Relaxed structures: Fm-3m Co2MnGe(111) on P63/mmc YSF(0001)

2 cells of Co2MnGe(111) on 2 of YSF(0001), with [10-1] along [1-210]; the film is strained by +0.4% and +0.4% in the plane and −0.5% along its normal. The learned potential PET-MAD placed the film on the substrate, for up to three pairs of terminations. DFT then relaxed up to 6 Å on each side of the interface, with the rest of the substrate held and the rest of the film rigid, and the same atoms of each slab alone.

The interface (16 Co, 12 F, 8 Ge, 8 Mn, 12 S and 12 Y atoms), relaxed in r2SCAN+rVV10:
68
Lattice="2.0133 3.4872 0 -6.04 3.4872 0 0 0 53.76" pbc="T T F"
F -4.237 2.468 7.407
F -0.243 0.143 7.478
Y -4.265 4.778 7.781
S 0.027 4.632 10.35
S -4.038 4.656 10.291
Y -1.958 3.451 11.724
Y 1.96 3.517 11.807
S -4.027 2.325 13.21
S 0 2.325 13.21
F 0 0 15.944
F -2.013 1.162 15.944
Y -4.027 2.325 15.944
Y 0 2.325 15.944
F -2.013 3.487 15.944
F -4.027 4.65 15.944
S -4.027 2.325 18.679
S 0 2.325 18.679
Y 0 0 20.121
Y -2.013 3.487 20.121
S -2.013 1.162 21.564
S -4.027 4.65 21.564
F 0 0 24.298
Y -2.013 1.162 24.298
F -4.027 2.325 24.298
F 0 2.325 24.298
F -2.013 3.487 24.298
Y -4.027 4.65 24.298
S -3.982 4.615 27.008
S -0.1 4.699 27.057
Y 1.965 3.505 28.348
Y -2.021 3.483 28.585
S 0.051 2.285 29.882
S -2.156 5.885 29.979
Y -4.219 4.744 31.826
F -3.973 6.926 32.173
F -2.423 3.711 32.29
Co -2.219 3.585 34.183
Co 1.775 3.603 34.159
Mn -4.205 4.731 35.051
Mn -0.234 4.762 35.056
Co -0.211 2.424 35.745
Co -2.225 5.912 35.745
Ge -2.224 3.586 36.605
Ge 1.807 3.583 36.625
Co -4.238 4.748 37.468
Co -0.213 4.749 37.467
Mn -0.211 2.423 38.237
Mn -2.226 5.911 38.239
Co -2.22 3.583 39.052
Co 1.803 3.585 39.06
Ge -4.233 4.745 39.888
Ge -0.206 4.745 39.888
Co -0.206 2.42 40.702
Co -2.22 5.907 40.702
Mn -2.22 3.582 41.517
Mn 1.807 3.582 41.517
Co -4.233 4.745 42.331
Co -0.206 4.745 42.331
Ge -0.206 2.42 43.145
Ge -2.22 5.907 43.145
Co -2.22 3.582 43.959
Co 1.807 3.582 43.959
Mn -4.233 4.745 44.773
Mn -0.206 4.745 44.773
Co -0.206 2.42 45.588
Co -2.22 5.907 45.588
Ge -2.22 3.582 46.402
Ge 1.807 3.582 46.402

The slab of P63/mmc YSF(0001) alone (12 F, 12 S and 12 Y atoms), relaxed in r2SCAN+rVV10:
36
Lattice="2.0133 3.4872 0 -6.04 3.4872 0 0 0 38.4" pbc="T T F"
F -4.237 2.468 6.504
F -0.243 0.143 6.575
Y -4.265 4.778 6.878
S 0.027 4.632 9.447
S -4.038 4.656 9.388
Y -1.958 3.451 10.821
Y 1.96 3.517 10.904
S -4.027 2.325 12.307
S 0 2.325 12.307
F 0 0 15.041
F -2.013 1.162 15.041
Y -4.027 2.325 15.041
Y 0 2.325 15.041
F -2.013 3.487 15.041
F -4.027 4.65 15.041
S -4.027 2.325 17.776
S 0 2.325 17.776
Y 0 0 19.218
Y -2.013 3.487 19.218
S -2.013 1.162 20.661
S -4.027 4.65 20.661
F 0 0 23.395
Y -2.013 1.162 23.395
F -4.027 2.325 23.395
F 0 2.325 23.395
F -2.013 3.487 23.395
Y -4.027 4.65 23.395
S -3.965 4.602 26.114
S -0.069 4.678 26.155
Y 1.99 3.487 27.472
Y -1.995 3.464 27.674
S 0.069 2.272 28.995
S -2.114 5.857 29.1
Y -4.16 4.707 30.963
F -3.707 6.771 31.608
F -2.667 3.852 31.919

The strained slab of Fm-3m Co2MnGe(111) alone (16 Co, 8 Ge and 8 Mn atoms), relaxed in r2SCAN+rVV10:
32
Lattice="2.0133 3.4872 0 -6.04 3.4872 0 0 0 25.6" pbc="T T F"
Co -2.276 3.603 6.752
Co 1.751 3.602 6.752
Mn -4.289 4.765 7.545
Mn -0.262 4.765 7.545
Co -0.264 2.441 8.254
Co -2.277 5.928 8.254
Ge -2.28 3.605 9.13
Ge 1.746 3.605 9.13
Co -4.295 4.768 9.973
Co -0.268 4.768 9.973
Mn -0.267 2.443 10.739
Mn -2.28 5.93 10.739
Co -2.278 3.604 11.572
Co 1.748 3.604 11.572
Ge -4.289 4.765 12.393
Ge -0.263 4.765 12.393
Co -0.263 2.44 13.207
Co -2.276 5.927 13.207
Mn -2.276 3.603 14.021
Mn 1.751 3.603 14.021
Co -4.289 4.765 14.836
Co -0.263 4.765 14.836
Ge -0.263 2.44 15.65
Ge -2.276 5.927 15.65
Co -2.276 3.603 16.464
Co 1.751 3.603 16.464
Mn -4.289 4.765 17.278
Mn -0.263 4.765 17.278
Co -0.263 2.44 18.093
Co -2.276 5.927 18.093
Ge -2.276 3.603 18.907
Ge 1.751 3.603 18.907

The interface (16 Co, 12 F, 8 Ge, 8 Mn, 12 S and 12 Y atoms), relaxed in r2SCAN+rVV10:
68
Lattice="2.0133 3.4872 0 -6.04 3.4872 0 0 0 53.76" pbc="T T F"
F -0.243 0.143 7.224
F -4.237 2.468 7.152
Y -4.265 4.778 7.527
S -4.038 4.656 10.036
S 0.027 4.632 10.095
Y -1.958 3.451 11.469
Y 1.96 3.517 11.552
S -4.027 2.325 12.955
S 0 2.325 12.955
F 0 0 15.689
F -2.013 1.162 15.689
Y -4.027 2.325 15.689
Y 0 2.325 15.689
F -2.013 3.487 15.689
F -4.027 4.65 15.689
S -4.027 2.325 18.424
S 0 2.325 18.424
Y 0 0 19.866
Y -2.013 3.487 19.866
S -2.013 1.162 21.309
S -4.027 4.65 21.309
F 0 0 24.043
Y -2.013 1.162 24.043
F -4.027 2.325 24.043
F 0 2.325 24.043
F -2.013 3.487 24.043
Y -4.027 4.65 24.043
S 0.052 4.593 26.74
S -4.12 4.701 26.822
Y -2.043 3.47 28.034
Y -0.02 0.019 28.391
S -0.118 2.439 29.719
S -1.958 5.712 29.661
Y -1.574 3.794 31.722
F -1.97 1.69 32.084
F -3.578 3.926 32.378
Ge 0.197 3.346 34.502
Ge -3.83 3.373 34.462
Co 0.203 1.017 35.187
Co -1.817 4.533 35.154
Mn -1.823 2.205 35.916
Mn -3.825 5.675 35.923
Co -3.826 3.36 36.873
Co 0.197 3.361 36.865
Ge 0.201 1.033 37.639
Ge -1.81 4.521 37.636
Co -1.81 2.195 38.444
Co -3.826 5.683 38.442
Mn -3.824 3.356 39.285
Mn 0.202 3.357 39.284
Co 0.203 1.03 40.091
Co -1.81 4.517 40.091
Ge -1.81 2.192 40.905
Ge -3.824 5.679 40.905
Co -3.824 3.355 41.719
Co 0.203 3.355 41.719
Mn 0.203 1.03 42.534
Mn -1.81 4.517 42.534
Co -1.81 2.192 43.348
Co -3.824 5.679 43.348
Ge -3.824 3.355 44.162
Ge 0.203 3.355 44.162
Co 0.203 1.03 44.977
Co -1.81 4.517 44.977
Mn -1.81 2.192 45.791
Mn -3.824 5.679 45.791
Co -3.824 3.355 46.605
Co 0.203 3.355 46.605

The strained slab of Fm-3m Co2MnGe(111) alone (16 Co, 8 Ge and 8 Mn atoms), relaxed in r2SCAN+rVV10:
32
Lattice="2.0133 3.4872 0 -6.04 3.4872 0 0 0 25.6" pbc="T T F"
Ge -3.883 3.372 6.786
Ge 0.144 3.372 6.786
Co 0.141 1.048 7.474
Co -1.872 4.536 7.474
Mn -1.872 2.211 8.224
Mn -3.885 5.698 8.224
Co -3.882 3.371 9.168
Co 0.145 3.371 9.168
Ge 0.148 1.044 9.936
Ge -1.865 4.532 9.936
Co -1.864 2.206 10.746
Co -3.877 5.693 10.746
Mn -3.878 3.369 11.587
Mn 0.149 3.369 11.587
Co 0.15 1.044 12.393
Co -1.863 4.531 12.393
Ge -1.863 2.206 13.207
Ge -3.877 5.693 13.207
Co -3.877 3.368 14.021
Co 0.15 3.368 14.021
Mn 0.15 1.044 14.836
Mn -1.863 4.531 14.836
Co -1.863 2.206 15.65
Co -3.877 5.693 15.65
Ge -3.877 3.368 16.464
Ge 0.15 3.368 16.464
Co 0.15 1.044 17.278
Co -1.863 4.531 17.278
Mn -1.863 2.206 18.093
Mn -3.877 5.693 18.093
Co -3.877 3.368 18.907
Co 0.15 3.368 18.907
